Tetragonal Pb2CdH6 from first principles

Pb2CdH6 was derived from Ba2CdH6 (I4/mmm; itself a constructed crystal) by replacing Ba by Pb.

VASP relaxed the cell in r2SCAN, with PBE PAW potentials (H, Cd, Pb_d), a 520 eV cutoff, Gaussian smearing of 0.1 eV. A copy was also relaxed with PBEsol (GPAW), SCAN+rVV10 (VASP) and MS2 (VASP).

Computing times, on virtual CPUs of a shared Intel Xeon server
Method | k-points | One run
r2SCAN (VASP) | 8×8×8 | not given
r2SCAN (GPAW) | 8×8×8 | 3.6 min on 8 CPUs
PBEsol (GPAW) | 8×8×8 | 2.6 min on 2 CPUs
SCAN+rVV10 (VASP) | 8×8×8 | not given
MS2 (VASP) | 8×8×8 | not given
HSE06 (VASP) | 8×8×8 | not given
One run is the wall time to compute the 9-atom cell from scratch, at fixed geometry with those k-points, plus any analysis of its bands, orbitals and charges, which differs between methods. HSE06 (VASP) takes its exact exchange from every second k-point along each axis.

A machine-learned potential finds that this structure, once disturbed, distorts and gains at least 118 meV per atom. SCAN+rVV10 is the meta-GGA SCAN with nonlocal correlation for dispersion forces. The density of states is a broadened average over interpolated bands, and can be 20% or more from the value at the Fermi level itself.

The crystal is tetragonal (I4/mmm). Its primitive cell in fractional coordinates:
a, b, c = 4.291, 4.291, 6.924 Å; α, β, γ = 108.05°, 71.95°, 90°
H 0.5 0 0
H 0 0.5 0
H 0.75 0.75 0.5
H 0.25 0.25 0.5
H 0.1525 0.8475 0.695
H 0.8475 0.1525 0.305
Cd 0 0 0
Pb 0.3252 0.6748 0.3495
Pb 0.6748 0.3252 0.6505

Method | Formation energy (eV/atom) | Volume per atom (Å³) | Density of states at E_F (states/eV per atom)
r2SCAN | 0.424 | 12.73 | 0.08
PBEsol | 0.392 | 12.00 | 0.12
SCAN+rVV10 | 0.451 | 12.46 | 0.08
MS2 | n/a | 12.37 | 0.08

It has no band gap in r2SCAN, and the states at the Fermi level are mainly Pb p and H s. It has none in HSE06 either. The machine-learned potential SevenNet-l3i5 has no result, as it relaxes the crystal to another structure.

In r2SCAN it is unstable against its elements.